Relaxed structures: Pnma BaCl2(100) on Pm-3m BaSnO3(100)

2 cells of BaCl2(100) on 5 of BaSnO3(100), with [001] along [012]; the film is strained by −2.1% and −2.1% in the plane and +2.3% along its normal. The learned potential PET-MAD placed the film on the substrate, for up to three pairs of terminations. DFT then relaxed up to 6 Å on each side of the interface, with the rest of the substrate held and the rest of the film rigid, and the same atoms of each slab alone.

The interface (45 Ba, 40 Cl, 75 O and 25 Sn atoms), relaxed in r2SCAN+rVV10:
185
Lattice="4.1233 8.2465 0 -8.2465 4.1233 0 0 0 53.76" pbc="T T F"
O -2.065 2.06 6.839
O -6.188 6.183 6.839
O -2.065 6.183 6.839
O 2.059 6.183 6.839
O -2.065 10.307 6.839
Ba -8.245 4.122 6.963
Ba -4.122 4.122 6.963
Ba 0.001 4.122 6.963
Ba -4.122 8.245 6.963
Ba 0.001 8.245 6.963
Sn -2.063 2.059 8.878
O 0 2.06 8.9
O -6.184 4.122 8.9
O -2.061 4.122 8.9
Sn -6.186 6.183 8.878
O -4.123 6.183 8.9
Sn -2.063 6.183 8.878
O 0 6.183 8.9
Sn 2.061 6.183 8.878
O -6.184 8.245 8.9
O -2.061 8.245 8.9
O 2.062 8.245 8.9
O -4.123 10.307 8.9
Sn -2.063 10.306 8.878
O 0 10.307 8.9
O -2.063 2.062 10.949
O -6.186 6.185 10.949
O -2.063 6.185 10.949
O 2.061 6.185 10.949
O -2.063 10.309 10.949
Ba -4.126 4.12 10.978
Ba -0.003 4.12 10.978
Ba -4.126 8.244 10.978
Ba -0.002 8.244 10.978
Ba 4.121 8.244 10.978
O -4.123 2.062 13.012
Sn -2.062 2.062 13.012
O 0 2.062 13.012
O -6.185 4.123 13.012
O -2.062 4.123 13.012
O 2.062 4.123 13.012
Sn -6.185 6.185 13.012
O -4.123 6.185 13.012
Sn -2.062 6.185 13.012
O 0 6.185 13.012
Sn 2.062 6.185 13.012
O -2.062 8.247 13.012
O 2.062 8.246 13.012
O -4.123 10.308 13.012
Sn -2.062 10.308 13.012
Ba 0 0 15.074
O -2.062 2.062 15.074
Ba -4.123 4.123 15.074
Ba 0 4.123 15.074
O -6.185 6.185 15.074
O -2.062 6.185 15.074
O 2.062 6.185 15.074
Ba -4.123 8.246 15.074
Ba 0 8.246 15.074
O -2.062 10.308 15.074
O -4.123 2.062 17.136
Sn -2.062 2.062 17.136
O 0 2.062 17.136
O -6.185 4.123 17.136
O -2.062 4.123 17.136
O 2.062 4.123 17.136
Sn -6.185 6.185 17.136
O -4.123 6.185 17.136
Sn -2.062 6.185 17.136
O 0 6.185 17.136
Sn 2.062 6.185 17.136
O -2.062 8.247 17.136
O 2.062 8.246 17.136
O -4.123 10.308 17.136
Sn -2.062 10.308 17.136
Ba 0 0 19.197
O -2.062 2.062 19.197
Ba -4.123 4.123 19.197
Ba 0 4.123 19.197
O -6.185 6.185 19.197
O -2.062 6.185 19.197
O 2.062 6.185 19.197
Ba -4.123 8.246 19.197
Ba 0 8.246 19.197
O -2.062 10.308 19.197
Sn -6.183 6.188 21.248
O -4.12 6.168 21.234
O -2.059 8.249 21.219
O 2.05 8.241 21.225
O -6.174 8.256 21.244
O -4.13 2.084 21.252
Sn -2.063 2.057 21.255
O 0.001 2.064 21.272
O -6.206 4.119 21.29
O -2.047 4.125 21.297
Sn -2.062 6.192 21.252
O -0.002 6.181 21.27
Sn 2.061 6.189 21.251
O -4.125 10.308 21.263
Sn -2.066 10.304 21.258
O -2.102 1.946 23.302
Ba -4.127 4.117 23.306
Ba 0.021 4.126 23.322
O 2.076 6.216 23.33
O -6.125 6.263 23.291
O -2.101 6.308 23.32
Ba 4.104 8.243 23.335
Ba -4.126 8.254 23.322
Ba -0.005 8.255 23.326
O -2.071 10.203 23.34
O -6.165 4.149 25.125
O -2.078 4.112 25.086
O -0.009 2.071 25.197
Sn -2.034 2.092 25.341
Sn -2.067 6.112 25.342
Sn -6.221 6.167 25.319
Sn 2.05 6.181 25.37
O -0.007 6.294 25.355
O -6.123 8.246 25.4
O -4.126 10.214 25.432
O 0.008 10.188 25.384
Sn -2.046 10.393 25.378
O -4.128 6.289 25.479
O 1.99 8.24 25.543
O -2.042 8.238 25.674
Ba -4.097 8.27 27.394
Ba 0.026 8.273 27.443
Cl -2.224 2.388 27.918
Cl -1.884 5.786 27.889
Cl -6.371 6.054 27.888
Cl -2.009 10.621 27.921
Cl 1.803 5.906 28.12
Ba -0.036 3.461 29.692
Ba -4.314 4.725 29.707
Cl -3.354 7.56 30.222
Cl -1.268 1.131 31.153
Cl -1.397 10.995 31.434
Cl -1.975 4.625 31.736
Cl -6.216 6.618 31.694
Cl -0.373 7.731 32.355
Cl -4.672 9.893 32.452
Ba -3.276 2.148 33.44
Ba -7.399 4.21 33.44
Ba 0.847 5.241 33.445
Ba -3.276 7.303 33.445
Cl -0.434 2.675 34.332
Cl -4.557 4.737 34.332
Cl 2.045 7.635 35.194
Cl -2.078 9.697 35.194
Cl -1.415 5.861 35.689
Cl -5.538 7.923 35.689
Cl -3.06 2.575 36.557
Cl -7.183 4.636 36.557
Ba -0.217 3.099 37.449
Ba -4.341 5.16 37.449
Ba -0.216 8.254 37.441
Ba -4.339 10.316 37.441
Cl 1.064 5.666 38.332
Cl -3.06 7.728 38.332
Cl -1.414 0.706 39.199
Cl -5.537 2.768 39.199
Cl -2.079 4.542 39.695
Cl -6.202 6.604 39.695
Cl -0.434 7.828 40.557
Cl -4.557 9.89 40.557
Ba -3.276 2.148 41.444
Ba -7.399 4.21 41.444
Ba 0.847 5.241 41.449
Ba -3.276 7.303 41.449
Cl -0.426 2.695 42.307
Cl -4.549 4.756 42.307
Cl 2.03 7.609 43.223
Cl -2.094 9.67 43.223
Cl -1.402 5.894 43.814
Cl -5.526 7.956 43.814
Cl -3.028 2.644 44.507
Cl -7.151 4.706 44.507
Ba -0.207 3.132 45.362
Ba -4.33 5.194 45.362
Ba -0.187 8.33 45.651
Ba -4.31 10.391 45.651
Cl 1.015 5.581 46.696
Cl -3.108 7.643 46.696
Cl 2.685 8.912 46.905
Cl -1.439 10.973 46.905

The strained slab of Pnma BaCl2(100) alone (20 Ba and 40 Cl atoms), relaxed in r2SCAN+rVV10:
60
Lattice="4.1233 8.2465 0 -8.2465 4.1233 0 0 0 32" pbc="T T F"
Cl -1.492 5.862 6.539
Cl -5.616 7.924 6.539
Cl -3.161 2.532 6.746
Cl -7.284 4.593 6.746
Ba -0.239 3.219 7.792
Ba -4.362 5.281 7.792
Ba -0.259 8.331 8.083
Ba -4.382 10.393 8.083
Cl 1.043 5.78 8.937
Cl -3.08 7.842 8.937
Cl -1.456 0.784 9.63
Cl -5.579 2.845 9.63
Cl -2.147 4.562 10.221
Cl -6.27 6.623 10.221
Cl -0.477 7.895 11.138
Cl -4.601 9.956 11.138
Ba -3.328 2.194 11.995
Ba -7.452 4.255 11.995
Ba 0.795 5.287 12.001
Ba -3.328 7.348 12.001
Cl -0.486 2.721 12.887
Cl -4.61 4.782 12.887
Cl 1.992 7.681 13.75
Cl -2.131 9.742 13.75
Cl -1.467 5.907 14.245
Cl -5.59 7.969 14.245
Cl -3.112 2.62 15.112
Cl -7.235 4.682 15.112
Ba -0.27 3.144 16.004
Ba -4.393 5.206 16.004
Ba -0.268 8.3 15.996
Ba -4.392 10.361 15.996
Cl 1.011 5.712 16.887
Cl -3.112 7.773 16.887
Cl -1.467 0.752 17.755
Cl -5.59 2.813 17.755
Cl -2.131 4.588 18.251
Cl -6.254 6.649 18.251
Cl -0.486 7.874 19.113
Cl -4.609 9.935 19.113
Ba -3.328 2.194 19.999
Ba -7.452 4.255 19.999
Ba 0.795 5.287 20.005
Ba -3.328 7.348 20.005
Cl -0.478 2.74 20.863
Cl -4.601 4.802 20.863
Cl 1.978 7.654 21.778
Cl -2.146 9.716 21.778
Cl -1.455 5.94 22.369
Cl -5.578 8.002 22.369
Cl -3.08 2.69 23.062
Cl -7.204 4.751 23.062
Ba -0.259 3.178 23.917
Ba -4.382 5.24 23.917
Ba -0.239 8.375 24.207
Ba -4.363 10.437 24.207
Cl 0.963 5.627 25.251
Cl -3.16 7.688 25.251
Cl 2.632 8.957 25.461
Cl -1.491 11.019 25.461

The interface (45 Ba, 40 Cl, 75 O and 25 Sn atoms), relaxed in r2SCAN+rVV10:
185
Lattice="4.1233 8.2465 0 -8.2465 4.1233 0 0 0 53.76" pbc="T T F"
Sn -2.063 2.06 6.746
O -0.001 2.059 6.727
O -6.182 4.122 6.727
O -2.059 4.122 6.727
Sn -6.187 6.184 6.746
O -4.124 6.182 6.727
Sn -2.063 6.184 6.746
O -0.001 6.182 6.727
Sn 2.06 6.184 6.746
O -6.182 8.245 6.727
O -2.059 8.245 6.727
O 2.064 8.245 6.727
O -4.124 10.306 6.727
Sn -2.063 10.307 6.746
O -0.001 10.306 6.727
Ba -4.125 4.12 8.718
Ba -0.002 4.12 8.718
Ba -4.125 8.243 8.718
Ba -0.002 8.243 8.718
Ba 4.122 8.243 8.718
O -2.062 2.061 8.772
O -6.185 6.184 8.772
O -2.062 6.184 8.772
O 2.062 6.184 8.772
O -2.062 10.307 8.772
O -4.123 2.061 10.828
Sn -2.061 2.06 10.834
O 0.001 2.061 10.828
O -6.183 4.122 10.829
O -2.059 4.122 10.829
Sn -6.184 6.183 10.834
O -4.123 6.184 10.828
Sn -2.061 6.183 10.834
O 0.001 6.184 10.828
Sn 2.062 6.183 10.834
O -6.183 8.245 10.829
O -2.059 8.245 10.829
O 2.064 8.245 10.829
O -4.122 10.308 10.828
Sn -2.061 10.306 10.834
Ba 0 0 12.888
O -2.062 2.062 12.888
Ba -4.123 4.123 12.888
Ba 0 4.123 12.888
O -6.185 6.185 12.888
O -2.062 6.185 12.888
O 2.062 6.185 12.888
Ba -4.123 8.246 12.888
Ba 0 8.246 12.888
O -2.062 10.308 12.888
O -4.123 2.062 14.95
Sn -2.062 2.062 14.95
O 0 2.062 14.95
O -6.185 4.123 14.95
O -2.062 4.123 14.95
O 2.062 4.123 14.95
Sn -6.185 6.185 14.95
O -4.123 6.185 14.95
Sn -2.062 6.185 14.95
O 0 6.185 14.95
Sn 2.062 6.185 14.95
O -2.062 8.247 14.95
O 2.062 8.246 14.95
O -4.123 10.308 14.95
Sn -2.062 10.308 14.95
Ba 0 0 17.012
O -2.062 2.062 17.012
Ba -4.123 4.123 17.012
Ba 0 4.123 17.012
O -6.185 6.185 17.012
O -2.062 6.185 17.012
O 2.062 6.185 17.012
Ba -4.123 8.246 17.012
Ba 0 8.246 17.012
O -2.062 10.308 17.012
O -4.123 2.062 19.073
Sn -2.062 2.062 19.073
O 0 2.062 19.073
O -6.185 4.123 19.073
O -2.062 4.123 19.073
O 2.062 4.123 19.073
Sn -6.185 6.185 19.073
O -4.123 6.185 19.073
Sn -2.062 6.185 19.073
O 0 6.185 19.073
Sn 2.062 6.185 19.073
O -2.062 8.247 19.073
O 2.062 8.246 19.073
O -4.123 10.308 19.073
Sn -2.062 10.308 19.073
Ba -0.014 0.008 21.116
Ba -4.107 4.114 21.113
Ba -0.009 4.125 21.116
O -6.213 6.194 21.117
O -2.048 6.155 21.128
O 2.059 6.226 21.132
Ba -4.121 8.251 21.112
Ba 0.011 8.252 21.12
O -2.034 10.299 21.122
O -2.062 2.06 21.157
O -6.188 4.12 23.096
O 2.059 4.124 23.136
O -4.103 6.193 23.121
O -2.058 8.257 23.142
O -4.136 10.308 23.144
O -4.1 2.055 23.244
O -0.019 2.068 23.237
Sn -6.182 6.183 23.164
Sn -2.051 6.189 23.203
O 0.006 6.196 23.151
Sn 2.061 6.193 23.21
Sn -2.065 10.311 23.181
Sn -2.058 2.067 23.285
O -2.055 4.113 23.253
O 2.066 8.268 23.283
Ba -4.191 4.197 25.095
Ba 0.099 4.152 25.118
Ba -4.134 8.229 25.115
Ba -0.092 8.24 25.145
Ba -4.056 12.306 25.138
O 2.046 6.103 25.242
O -6.11 6.151 25.16
O -2.028 6.279 25.229
O -2.12 10.339 25.192
O -2.049 2.089 25.473
Ba -2.003 2.21 28.036
Cl 1.014 2.795 27.952
Cl -3.551 4.891 28.056
Cl 3.421 7.596 28.246
Cl -0.875 9.569 28.185
Ba -6.183 4.163 29.602
Ba 1.979 5.232 29.68
Ba -2.054 7.178 29.699
Cl -0.889 4.484 30.253
Cl -4.91 6.819 30.455
Cl 0.788 7.824 31.106
Cl -3.305 9.915 31.148
Cl 0.286 1.349 31.842
Cl -4.087 3.548 31.854
Cl 1.758 4.692 32.658
Cl -2.317 6.723 32.669
Ba -1.065 4.132 33.521
Ba -5.188 6.194 33.521
Ba 3.059 7.224 33.516
Ba -1.065 9.286 33.516
Cl -2.346 1.566 34.408
Cl -6.469 3.628 34.408
Cl 0.133 6.526 35.27
Cl -3.99 8.588 35.27
Cl 0.797 2.691 35.765
Cl -3.327 4.752 35.765
Cl 3.275 7.65 36.633
Cl -0.848 9.712 36.633
Ba -2.129 1.99 37.525
Ba -6.253 4.051 37.525
Ba 1.995 5.083 37.517
Ba -2.128 7.145 37.517
Cl -0.848 4.557 38.408
Cl -4.971 6.619 38.408
Cl 0.797 7.844 39.275
Cl -3.326 9.905 39.275
Cl 0.133 1.371 39.771
Cl -3.991 3.433 39.771
Cl 1.778 4.657 40.633
Cl -2.345 6.719 40.633
Ba -1.065 4.132 41.525
Ba -5.188 6.194 41.525
Ba 3.059 7.224 41.52
Ba -1.065 9.286 41.52
Cl -2.338 1.586 42.383
Cl -6.461 3.647 42.383
Cl 0.118 6.5 43.298
Cl -4.005 8.561 43.298
Cl 0.809 2.724 43.89
Cl -3.314 4.785 43.89
Cl 3.307 7.72 44.583
Cl -0.817 9.781 44.583
Ba -2.119 2.023 45.438
Ba -6.242 4.085 45.438
Ba 2.025 5.159 45.727
Ba -2.099 7.221 45.727
Cl -0.897 4.472 46.772
Cl -5.02 6.534 46.772
Cl 0.773 7.803 46.981
Cl -3.35 9.864 46.981
